Relaxed structures from a DFT study of Si on Pt's site at the top of the slip by 1/6[11-2] on (111) in Pt (Fm-3m)

They can include metastable forms and reference structures, such as a clean host or a free molecule. Learned potentials proposed many of the starting structures, and made any amorphous part.

A guest at one site (Pt119Si), relaxed in r2SCAN with the slip held:
120
Lattice="8.3613 -4.8274 0 0 9.6548 0 -0.1672 1.5126 22.8473" pbc="T T T"
Pt 5.572 -1.609 1.088
Pt 1.395 0.806 1.103
Pt 4.18 0.805 1.103
Pt 6.967 0.804 1.092
Pt 0.002 3.217 1.096
Pt 2.788 3.217 1.109
Pt 5.572 3.217 1.102
Pt 1.393 5.632 1.092
Pt 4.18 5.63 1.093
Pt 6.969 5.632 1.092
Pt 0.001 8.047 1.092
Pt 2.787 8.048 1.09
Pt 4.181 -0.803 3.376
Pt 6.971 -0.806 3.361
Pt 0.005 1.608 3.379
Pt 2.788 1.609 3.402
Pt 5.57 1.608 3.384
Pt 1.395 4.022 3.38
Pt 4.177 4.02 3.386
Pt 6.964 4.022 3.366
Pt -0.002 6.438 3.365
Pt 2.787 6.44 3.361
Pt 5.575 6.435 3.363
Pt 1.396 8.853 3.378
Pt 6.964 -2.411 5.638
Pt 6.97 2.42 5.645
Pt -0.011 4.833 5.638
Pt 5.579 4.827 5.646
Pt 1.394 7.237 5.638
Pt 4.18 7.229 5.635
Pt 0.004 9.656 5.646
Pt 2.794 -0.001 5.678
Pt 5.567 0.006 5.652
Pt 1.396 2.419 5.678
Pt 4.182 2.414 5.695
Pt 2.788 4.818 5.655
Pt 5.562 -1.619 7.898
Pt 6.944 0.825 7.921
Pt -0.029 3.237 7.907
Pt 5.606 3.237 7.934
Pt 1.38 5.626 7.901
Pt 4.188 5.6 7.925
Pt 6.998 5.647 7.922
Pt 2.79 8.011 7.906
Pt 0.029 8.065 7.922
Pt 1.415 0.817 7.953
Pt 4.147 0.813 7.999
Pt 2.776 3.187 7.993
Pt 4.202 -0.884 10.187
Pt 6.943 -0.823 10.202
Si 2.782 1.63 10.204
Pt 5.487 1.584 10.221
Pt 0.14 1.657 10.226
Pt 4.106 3.93 10.226
Pt 6.995 4.042 10.218
Pt 1.335 4.073 10.196
Pt 2.756 6.421 10.205
Pt 5.586 6.367 10.205
Pt -0.039 6.491 10.202
Pt 1.514 8.959 10.223
Pt 3.967 0.734 12.395
Pt 2.617 3.083 12.422
Pt 5.403 -1.666 12.54
Pt 6.818 0.72 12.534
Pt 5.439 3.138 12.545
Pt 1.258 5.512 12.546
Pt 4.039 5.545 12.534
Pt 2.62 7.935 12.547
Pt 8.181 -1.701 12.552
Pt 1.177 0.678 12.572
Pt 8.208 3.102 12.551
Pt 6.795 5.552 12.553
Pt 4.006 -0.88 14.82
Pt 6.8 -0.902 14.842
Pt 2.634 1.518 14.797
Pt 5.401 1.509 14.811
Pt 8.195 1.499 14.848
Pt 1.239 3.91 14.829
Pt 4.01 3.926 14.817
Pt 2.62 6.34 14.844
Pt 5.398 6.35 14.848
Pt 8.194 -3.314 14.856
Pt 6.8 3.926 14.852
Pt 1.226 8.75 14.853
Pt 6.799 -2.512 17.117
Pt 2.623 -0.09 17.098
Pt 5.405 -0.095 17.097
Pt 8.194 -0.101 17.115
Pt 1.233 2.317 17.104
Pt 4.018 2.32 17.09
Pt 6.799 2.314 17.115
Pt 2.622 4.73 17.106
Pt 5.405 4.732 17.118
Pt 8.192 4.729 17.119
Pt 1.223 7.143 17.116
Pt 4.01 7.147 17.113
Pt 5.406 -1.705 19.382
Pt 8.196 -1.705 19.388
Pt 1.23 0.71 19.38
Pt 4.012 0.71 19.373
Pt 6.796 0.707 19.384
Pt 2.621 3.123 19.382
Pt 5.405 3.121 19.387
Pt 8.195 3.121 19.389
Pt 1.226 5.534 19.388
Pt 4.012 5.534 19.39
Pt 6.802 5.536 19.392
Pt 2.62 7.949 19.382
Pt 8.197 -3.314 21.664
Pt 4.013 -0.901 21.656
Pt 6.801 -0.902 21.661
Pt 2.622 1.513 21.663
Pt 5.405 1.512 21.66
Pt 8.194 1.512 21.663
Pt 1.229 3.926 21.67
Pt 4.013 3.927 21.67
Pt 6.799 3.926 21.665
Pt 2.619 6.34 21.667
Pt 5.406 6.34 21.665
Pt 1.226 8.755 21.658

A guest at one site (Pt119Si), relaxed in r2SCAN with the slip held:
120
Lattice="8.3613 -4.8274 0 0 9.6548 0 -0.1672 1.5126 22.8473" pbc="T T T"
Pt 5.573 -1.609 1.092
Pt 1.394 0.807 1.099
Pt 4.182 0.807 1.099
Pt 6.967 0.804 1.096
Pt -0.001 3.218 1.101
Pt 2.787 3.218 1.104
Pt 5.576 3.218 1.104
Pt 1.392 5.631 1.091
Pt 4.182 5.63 1.093
Pt 6.969 5.632 1.097
Pt 0.001 8.046 1.093
Pt 2.787 8.045 1.091
Pt 4.182 -0.803 3.367
Pt 6.97 -0.808 3.37
Pt 0.005 1.607 3.38
Pt 2.789 1.611 3.385
Pt 5.571 1.608 3.382
Pt 1.394 4.022 3.373
Pt 4.179 4.022 3.377
Pt 6.964 4.02 3.374
Pt -0.003 6.437 3.367
Pt 2.786 6.442 3.357
Pt 5.576 6.435 3.366
Pt 1.392 8.853 3.368
Pt 6.977 -2.424 5.647
Pt 2.79 0.001 5.642
Pt 5.581 -0.007 5.644
Pt -0.007 4.829 5.642
Pt 2.783 4.842 5.633
Pt 5.579 4.824 5.647
Pt 1.384 7.241 5.635
Pt 4.187 7.238 5.63
Pt -0.001 9.646 5.643
Pt 1.401 2.425 5.668
Pt 4.176 2.426 5.673
Pt 6.958 2.406 5.658
Pt 5.572 -1.625 7.906
Pt 1.44 0.812 7.921
Pt 4.143 0.805 7.916
Pt 6.911 0.811 7.946
Pt -0.003 3.228 7.922
Pt 5.578 3.224 7.946
Pt 1.364 5.641 7.903
Pt 4.197 5.633 7.9
Pt 7.022 5.63 7.929
Pt 0.005 8.04 7.922
Pt 2.786 8.026 7.884
Pt 2.79 3.224 7.968
Pt 4.181 -0.868 10.194
Pt 6.967 -0.819 10.204
Pt 8.195 1.612 10.218
Pt 0.343 1.692 10.209
Pt 5.15 1.664 10.23
Pt 6.999 4.019 10.216
Pt 1.424 4.146 10.175
Pt 4.192 4.149 10.201
Pt 5.745 6.442 10.199
Pt 2.798 6.459 10.19
Pt 1.442 8.831 10.204
Si 2.731 1.294 10.611
Pt 2.632 3.076 12.392
Pt 5.406 -1.698 12.546
Pt 8.175 -1.694 12.536
Pt 6.828 0.742 12.518
Pt 5.432 3.159 12.538
Pt 1.228 5.522 12.538
Pt 6.776 5.565 12.549
Pt 1.193 0.678 12.587
Pt 4.057 0.676 12.57
Pt 8.195 3.135 12.553
Pt 3.99 5.543 12.552
Pt 2.61 7.929 12.564
Pt 6.796 -0.897 14.842
Pt 2.626 1.523 14.844
Pt 5.422 1.522 14.848
Pt 8.203 1.507 14.848
Pt 1.234 3.909 14.823
Pt 4.006 3.912 14.825
Pt 8.185 -3.305 14.858
Pt 4.008 -0.899 14.864
Pt 6.803 3.933 14.852
Pt 2.615 6.331 14.853
Pt 5.394 6.339 14.857
Pt 1.229 8.757 14.865
Pt 6.794 -2.508 17.125
Pt 2.621 -0.092 17.126
Pt 5.408 -0.093 17.12
Pt 8.19 -0.098 17.118
Pt 1.223 2.321 17.115
Pt 4.019 2.321 17.114
Pt 6.809 2.319 17.126
Pt 2.618 4.723 17.108
Pt 5.408 4.728 17.123
Pt 8.194 4.733 17.125
Pt 1.227 7.14 17.122
Pt 4.01 7.14 17.125
Pt 5.404 -1.706 19.393
Pt 8.193 -1.704 19.394
Pt 1.229 0.713 19.391
Pt 4.011 0.712 19.391
Pt 6.797 0.708 19.395
Pt 2.62 3.125 19.39
Pt 5.408 3.122 19.395
Pt 8.198 3.121 19.394
Pt 1.226 5.531 19.391
Pt 4.014 5.53 19.393
Pt 6.804 5.536 19.397
Pt 2.62 7.946 19.39
Pt 8.195 -3.315 21.668
Pt 4.014 -0.901 21.662
Pt 6.802 -0.902 21.668
Pt 2.621 1.512 21.669
Pt 5.407 1.512 21.667
Pt 8.194 1.512 21.667
Pt 1.228 3.928 21.673
Pt 4.012 3.928 21.674
Pt 6.799 3.926 21.669
Pt 2.62 6.342 21.666
Pt 5.407 6.339 21.669
Pt 1.226 8.754 21.662

A guest at one site (Pt119Si), relaxed in r2SCAN with the slip held:
120
Lattice="8.3613 -4.8274 0 0 9.6548 0 -0.1672 1.5126 22.8473" pbc="T T T"
Pt 5.577 -1.61 1.087
Pt 1.394 0.804 1.122
Pt 4.178 0.805 1.102
Pt 6.968 0.805 1.09
Pt 0.003 3.215 1.104
Pt 2.785 3.215 1.105
Pt 5.571 3.218 1.088
Pt 1.393 5.633 1.088
Pt 4.18 5.633 1.09
Pt 6.971 5.632 1.102
Pt 0.001 8.049 1.1
Pt 2.786 8.049 1.099
Pt 4.177 -0.803 3.374
Pt 6.959 -0.801 3.368
Pt 0.001 1.61 3.407
Pt 2.788 1.61 3.408
Pt 5.579 1.615 3.369
Pt 1.393 4.016 3.381
Pt 4.188 4.027 3.37
Pt 6.972 4.026 3.374
Pt 0 6.428 3.366
Pt 2.786 6.427 3.366
Pt 5.569 6.442 3.367
Pt 1.394 8.847 3.403
Pt 6.94 -2.395 5.639
Pt 5.547 0.022 5.649
Pt 4.208 2.431 5.643
Pt 6.997 2.427 5.646
Pt -0.009 4.801 5.648
Pt 5.602 4.847 5.648
Pt 1.394 7.207 5.636
Pt 4.154 7.247 5.645
Pt 2.754 0.016 5.695
Pt 1.391 2.374 5.705
Pt 2.794 4.795 5.651
Pt 0.035 9.675 5.698
Pt 5.566 -1.606 7.902
Pt 4.113 0.802 7.912
Pt 6.959 0.805 7.9
Pt 0.013 3.181 7.907
Pt 2.755 3.17 7.915
Pt 5.576 3.219 7.904
Pt 1.393 5.624 7.902
Pt 4.182 5.627 7.9
Pt 7.022 5.634 7.903
Pt 0.025 8.085 7.9
Pt 2.76 8.076 7.901
Si 1.443 0.829 8.075
Pt 1.391 8.88 10.144
Pt 4.203 -0.825 10.211
Pt 6.984 -0.822 10.195
Pt 0.023 1.594 10.151
Pt 2.796 1.616 10.183
Pt 5.566 1.589 10.192
Pt 4.161 4.027 10.196
Pt 6.943 4.006 10.207
Pt 1.388 4.053 10.214
Pt 5.584 6.416 10.19
Pt -0.013 6.452 10.19
Pt 2.781 6.459 10.193
Pt 5.407 -1.704 12.543
Pt 8.195 -1.704 12.539
Pt 1.22 0.703 12.521
Pt 4.008 0.709 12.537
Pt 6.802 0.709 12.534
Pt 2.617 3.117 12.542
Pt 5.409 3.121 12.535
Pt 8.199 3.121 12.535
Pt 1.229 5.535 12.546
Pt 4.015 5.535 12.535
Pt 6.801 5.539 12.536
Pt 2.621 7.95 12.534
Pt 8.196 -3.315 14.836
Pt 4.015 -0.902 14.844
Pt 6.803 -0.901 14.843
Pt 2.616 1.51 14.838
Pt 5.403 1.512 14.838
Pt 8.193 1.515 14.841
Pt 1.226 3.928 14.85
Pt 4.01 3.925 14.841
Pt 6.799 3.926 14.838
Pt 2.622 6.342 14.842
Pt 5.41 6.34 14.84
Pt 1.227 8.754 14.833
Pt 6.803 -2.51 17.114
Pt 2.619 -0.097 17.108
Pt 5.407 -0.097 17.111
Pt 8.194 -0.094 17.117
Pt 1.226 2.319 17.114
Pt 4.012 2.317 17.114
Pt 6.798 2.317 17.108
Pt 2.621 4.732 17.117
Pt 5.408 4.73 17.11
Pt 8.195 4.731 17.107
Pt 1.226 7.145 17.11
Pt 4.016 7.142 17.111
Pt 5.407 -1.706 19.386
Pt 8.195 -1.706 19.394
Pt 1.226 0.709 19.387
Pt 4.012 0.708 19.385
Pt 6.799 0.708 19.385
Pt 2.62 3.122 19.394
Pt 5.407 3.121 19.385
Pt 8.194 3.122 19.381
Pt 1.226 5.535 19.389
Pt 4.015 5.535 19.386
Pt 6.802 5.535 19.385
Pt 2.619 7.95 19.382
Pt 8.196 -3.315 21.671
Pt 4.012 -0.901 21.66
Pt 6.802 -0.901 21.667
Pt 2.619 1.513 21.671
Pt 5.406 1.513 21.662
Pt 8.193 1.512 21.662
Pt 1.227 3.925 21.675
Pt 4.013 3.927 21.668
Pt 6.802 3.927 21.66
Pt 2.62 6.339 21.662
Pt 5.408 6.341 21.662
Pt 1.226 8.754 21.663

A guest at one site (Pt119Si), relaxed in r2SCAN with the slip held:
120
Lattice="8.3613 -4.8274 0 0 9.6548 0 -0.1672 1.5126 22.8473" pbc="T T T"
Pt 5.568 -1.604 1.093
Pt 1.393 0.802 1.126
Pt 4.177 0.807 1.099
Pt 6.961 0.808 1.093
Pt 0 3.218 1.13
Pt 2.788 3.218 1.129
Pt 5.58 3.224 1.093
Pt 1.394 5.625 1.105
Pt 4.188 5.636 1.093
Pt 6.971 5.635 1.102
Pt 0 8.037 1.092
Pt 2.785 8.037 1.091
Pt 4.154 -0.796 3.375
Pt 6.939 -0.787 3.367
Pt 0.032 1.626 3.428
Pt 2.757 1.627 3.426
Pt 5.552 1.628 3.377
Pt 1.395 3.986 3.433
Pt 4.21 4.042 3.368
Pt 6.993 4.031 3.377
Pt -0.008 6.409 3.379
Pt 2.793 6.41 3.379
Pt 5.596 6.456 3.379
Pt 1.393 8.815 3.365
Pt 7.02 -2.415 5.639
Pt 2.765 0.04 5.634
Pt 5.576 -0.001 5.64
Pt 4.131 2.414 5.638
Pt 6.965 2.412 5.642
Pt 0.025 4.788 5.641
Pt 2.765 4.79 5.641
Pt 5.574 4.827 5.643
Pt 1.393 7.242 5.64
Pt 4.183 7.242 5.641
Pt 0.022 9.691 5.636
Si 1.386 2.416 5.671
Pt 1.396 0.841 7.839
Pt 0.031 3.203 7.849
Pt 2.757 3.202 7.848
Pt 5.597 -1.63 7.899
Pt 4.211 0.785 7.907
Pt 6.994 0.796 7.901
Pt 5.551 3.198 7.9
Pt 4.153 5.624 7.902
Pt 6.938 5.613 7.91
Pt 1.393 5.668 7.911
Pt -0.008 8.073 7.899
Pt 2.794 8.073 7.897
Pt 4.174 -0.81 10.207
Pt 6.961 -0.805 10.199
Pt 0.005 1.611 10.167
Pt 2.787 1.612 10.166
Pt 5.573 1.607 10.209
Pt 1.396 4.024 10.171
Pt 4.192 4.029 10.2
Pt 6.973 4.021 10.209
Pt -0.005 6.434 10.212
Pt 2.785 6.437 10.211
Pt 5.576 6.439 10.21
Pt 1.39 8.847 10.194
Pt 5.402 -1.701 12.547
Pt 8.192 -1.708 12.527
Pt 1.227 0.707 12.523
Pt 4.009 0.715 12.533
Pt 6.798 0.71 12.55
Pt 2.619 3.119 12.522
Pt 5.409 3.127 12.546
Pt 8.197 3.118 12.548
Pt 1.227 5.526 12.541
Pt 4.015 5.534 12.549
Pt 6.805 5.539 12.54
Pt 2.62 7.946 12.547
Pt 8.196 -3.315 14.836
Pt 4.016 -0.9 14.844
Pt 6.807 -0.903 14.844
Pt 2.618 1.513 14.833
Pt 5.406 1.511 14.844
Pt 8.195 1.513 14.849
Pt 1.227 3.926 14.84
Pt 4.007 3.925 14.843
Pt 6.797 3.926 14.844
Pt 2.619 6.342 14.848
Pt 5.407 6.339 14.846
Pt 1.226 8.758 14.84
Pt 6.802 -2.511 17.114
Pt 2.62 -0.096 17.108
Pt 5.409 -0.098 17.113
Pt 8.196 -0.096 17.12
Pt 1.227 2.318 17.112
Pt 4.012 2.316 17.111
Pt 6.799 2.316 17.115
Pt 2.619 4.732 17.119
Pt 5.405 4.73 17.114
Pt 8.193 4.731 17.109
Pt 1.226 7.146 17.116
Pt 4.014 7.144 17.116
Pt 5.408 -1.705 19.387
Pt 8.196 -1.705 19.395
Pt 1.226 0.71 19.385
Pt 4.011 0.708 19.384
Pt 6.801 0.706 19.391
Pt 2.619 3.123 19.393
Pt 5.406 3.121 19.386
Pt 8.194 3.12 19.386
Pt 1.227 5.534 19.397
Pt 4.013 5.535 19.391
Pt 6.803 5.535 19.385
Pt 2.62 7.949 19.386
Pt 8.196 -3.312 21.671
Pt 4.013 -0.901 21.661
Pt 6.804 -0.902 21.674
Pt 2.618 1.516 21.67
Pt 5.409 1.511 21.657
Pt 8.197 1.51 21.674
Pt 1.227 3.926 21.69
Pt 4.01 3.926 21.672
Pt 6.8 3.926 21.661
Pt 2.618 6.338 21.674
Pt 5.405 6.339 21.659
Pt 1.226 8.755 21.657

A guest at one site (Pt119Si), relaxed in r2SCAN with the slip held:
120
Lattice="8.3613 -4.8274 0 0 9.6548 0 -0.1672 1.5126 22.8473" pbc="T T T"
Pt 5.548 -1.6 1.1
Pt 8.332 -1.591 1.091
Pt 6.946 0.824 1.1
Pt 5.604 3.237 1.09
Pt 1.387 5.604 1.102
Pt 4.188 5.605 1.101
Pt 6.989 5.652 1.101
Pt 2.787 8.009 1.09
Pt 0.026 8.053 1.1
Pt 1.422 0.821 1.151
Pt 4.15 0.821 1.151
Pt 2.788 3.183 1.157
Pt 4.158 -0.765 3.365
Pt 6.97 -0.805 3.367
Pt 0.051 1.609 3.367
Si 2.782 1.604 3.355
Pt 5.523 1.609 3.364
Pt 1.418 3.985 3.369
Pt 4.158 3.987 3.368
Pt 6.967 4.023 3.367
Pt -0.003 6.436 3.367
Pt 2.787 6.438 3.368
Pt 5.577 6.438 3.368
Pt 1.416 8.888 3.365
Pt 6.992 -2.434 5.631
Pt 2.786 0.036 5.572
Pt 5.605 -0.018 5.638
Pt 1.425 2.395 5.578
Pt 4.147 2.395 5.573
Pt 6.943 2.393 5.629
Pt 0.029 4.818 5.631
Pt 5.545 4.819 5.631
Pt 2.788 4.864 5.642
Pt 1.386 7.27 5.63
Pt 4.188 7.271 5.629
Pt -0.031 9.635 5.64
Pt 5.584 -1.613 7.906
Pt 1.393 0.803 7.871
Pt 4.182 0.804 7.869
Pt 6.975 0.797 7.907
Pt 0.008 3.214 7.9
Pt 2.788 3.221 7.872
Pt 5.565 3.214 7.897
Pt 1.395 5.642 7.909
Pt 4.179 5.643 7.908
Pt 6.96 5.625 7.908
Pt -0.01 8.041 7.906
Pt 2.787 8.055 7.895
Pt 4.174 -0.804 10.195
Pt 6.957 -0.8 10.213
Pt 0.003 1.613 10.198
Pt 2.788 1.61 10.178
Pt 5.572 1.615 10.196
Pt 1.391 4.018 10.2
Pt 4.184 4.019 10.2
Pt 6.978 4.028 10.212
Pt 0.001 6.435 10.207
Pt 2.786 6.426 10.213
Pt 5.573 6.436 10.207
Pt 1.399 8.85 10.196
Pt 5.408 -1.704 12.542
Pt 8.195 -1.706 12.546
Pt 1.227 0.708 12.536
Pt 4.013 0.708 12.534
Pt 6.801 0.71 12.543
Pt 2.62 3.119 12.54
Pt 5.405 3.121 12.544
Pt 8.194 3.123 12.543
Pt 1.227 5.534 12.547
Pt 4.013 5.534 12.548
Pt 6.799 5.537 12.545
Pt 2.62 7.948 12.543
Pt 8.196 -3.316 14.845
Pt 4.014 -0.9 14.841
Pt 6.803 -0.901 14.844
Pt 2.62 1.512 14.845
Pt 5.406 1.512 14.843
Pt 8.194 1.513 14.844
Pt 4.012 3.926 14.85
Pt 6.798 3.926 14.844
Pt 2.62 6.341 14.848
Pt 5.407 6.341 14.845
Pt 1.226 8.755 14.842
Pt 1.228 3.925 14.85
Pt 6.801 -2.51 17.114
Pt 2.62 -0.094 17.114
Pt 5.405 -0.096 17.111
Pt 8.196 -0.098 17.117
Pt 1.227 2.318 17.123
Pt 4.012 2.318 17.122
Pt 6.8 2.317 17.113
Pt 2.62 4.73 17.124
Pt 5.406 4.73 17.117
Pt 8.196 4.731 17.113
Pt 1.226 7.144 17.114
Pt 4.013 7.144 17.113
Pt 5.406 -1.706 19.384
Pt 8.197 -1.707 19.397
Pt 1.228 0.712 19.395
Pt 4.012 0.712 19.394
Pt 6.802 0.706 19.38
Pt 2.62 3.122 19.414
Pt 5.404 3.121 19.396
Pt 8.194 3.121 19.385
Pt 1.228 5.532 19.398
Pt 4.011 5.533 19.397
Pt 6.799 5.534 19.381
Pt 2.62 7.952 19.38
Pt 8.199 -3.312 21.671
Pt 4.013 -0.91 21.661
Pt 6.795 -0.894 21.662
Pt 2.62 1.509 21.697
Pt 5.402 1.516 21.67
Pt 8.186 1.517 21.662
Pt 1.226 3.926 21.699
Pt 4.013 3.927 21.698
Pt 6.806 3.933 21.661
Pt 2.62 6.333 21.673
Pt 5.415 6.345 21.662
Pt 1.227 8.744 21.661

A guest at one site (Pt119Si), relaxed in r2SCAN with the slip held:
120
Lattice="8.3613 -4.8274 0 0 9.6548 0 -0.1672 1.5126 22.8473" pbc="T T T"
Pt 5.576 -1.61 1.095
Si 1.387 0.815 1.085
Pt 4.132 0.804 1.092
Pt 6.967 0.802 1.095
Pt 0.027 3.174 1.099
Pt 2.767 3.181 1.096
Pt 5.573 3.218 1.095
Pt 1.393 5.632 1.096
Pt 4.182 5.634 1.095
Pt 7.019 5.629 1.097
Pt 0.022 8.081 1.094
Pt 2.763 8.086 1.092
Pt 0.029 1.59 3.313
Pt 2.755 1.591 3.305
Pt 1.392 8.885 3.305
Pt 4.211 -0.822 3.369
Pt 6.997 -0.813 3.363
Pt 5.551 1.589 3.359
Pt 4.153 4.016 3.361
Pt 6.936 4.003 3.372
Pt 1.395 4.059 3.373
Pt 5.597 6.418 3.362
Pt -0.007 6.465 3.362
Pt 2.795 6.467 3.36
Pt 6.975 -2.417 5.635
Pt 2.787 -0.001 5.604
Pt 5.58 -0.006 5.641
Pt 1.394 2.415 5.608
Pt 4.173 2.41 5.631
Pt 6.957 2.409 5.643
Pt 0.002 4.837 5.644
Pt 2.786 4.838 5.643
Pt 5.567 4.821 5.643
Pt 1.394 7.249 5.63
Pt 4.191 7.238 5.642
Pt -0.001 9.653 5.607
Pt 5.572 -1.609 7.916
Pt 1.394 0.805 7.885
Pt 4.176 0.805 7.899
Pt 6.967 0.804 7.913
Pt 0.002 3.215 7.904
Pt 2.785 3.216 7.902
Pt 5.576 3.219 7.915
Pt 1.393 5.631 7.915
Pt 4.181 5.632 7.912
Pt 6.972 5.632 7.902
Pt 0.002 8.048 7.9
Pt 2.785 8.049 7.899
Pt 4.178 -0.803 10.206
Pt 6.966 -0.806 10.214
Pt 0 1.61 10.206
Pt 2.788 1.612 10.203
Pt 5.577 1.609 10.21
Pt 1.394 4.021 10.212
Pt 4.182 4.022 10.212
Pt 6.97 4.023 10.208
Pt 0.002 6.434 10.211
Pt 2.785 6.435 10.21
Pt 5.573 6.437 10.211
Pt 1.393 8.854 10.202
Pt 5.408 -1.705 12.549
Pt 4.014 0.708 12.544
Pt 5.406 3.122 12.549
Pt 8.194 3.123 12.546
Pt 4.012 5.536 12.55
Pt 6.799 5.535 12.548
Pt 2.62 7.95 12.544
Pt 8.195 -1.707 12.555
Pt 1.226 0.706 12.55
Pt 6.802 0.709 12.551
Pt 2.618 3.119 12.552
Pt 1.226 5.535 12.553
Pt 4.013 -0.9 14.847
Pt 5.405 1.514 14.848
Pt 8.193 1.512 14.85
Pt 6.801 3.927 14.848
Pt 2.621 6.34 14.849
Pt 5.409 6.341 14.849
Pt 8.196 -3.316 14.858
Pt 6.804 -0.902 14.853
Pt 2.618 1.512 14.856
Pt 1.226 3.925 14.86
Pt 4.01 3.926 14.852
Pt 1.227 8.755 14.85
Pt 6.804 -2.511 17.129
Pt 2.618 -0.093 17.126
Pt 5.408 -0.098 17.112
Pt 8.196 -0.1 17.129
Pt 1.226 2.318 17.146
Pt 4.01 2.317 17.127
Pt 6.801 2.316 17.116
Pt 2.618 4.729 17.128
Pt 5.406 4.73 17.112
Pt 8.196 4.734 17.128
Pt 1.226 7.147 17.112
Pt 4.013 7.145 17.116
Pt 5.4 -1.699 19.39
Pt 8.193 -1.705 19.428
Pt 1.226 0.706 19.426
Pt 4.007 0.711 19.398
Pt 6.791 0.711 19.39
Pt 2.621 3.123 19.426
Pt 5.414 3.128 19.389
Pt 8.195 3.112 19.39
Pt 1.226 5.528 19.401
Pt 4.023 5.54 19.39
Pt 6.807 5.539 19.401
Pt 2.618 7.94 19.389
Pt 3.987 -0.892 21.674
Pt 6.771 -0.883 21.666
Pt -0.137 1.529 21.729
Pt 2.591 1.529 21.725
Pt 5.386 1.533 21.674
Pt 8.187 1.483 21.677
Pt 1.228 3.891 21.73
Pt 4.043 3.946 21.664
Pt 6.826 3.934 21.675
Pt 2.626 6.313 21.675
Pt 5.428 6.361 21.676
Pt 1.225 8.717 21.665
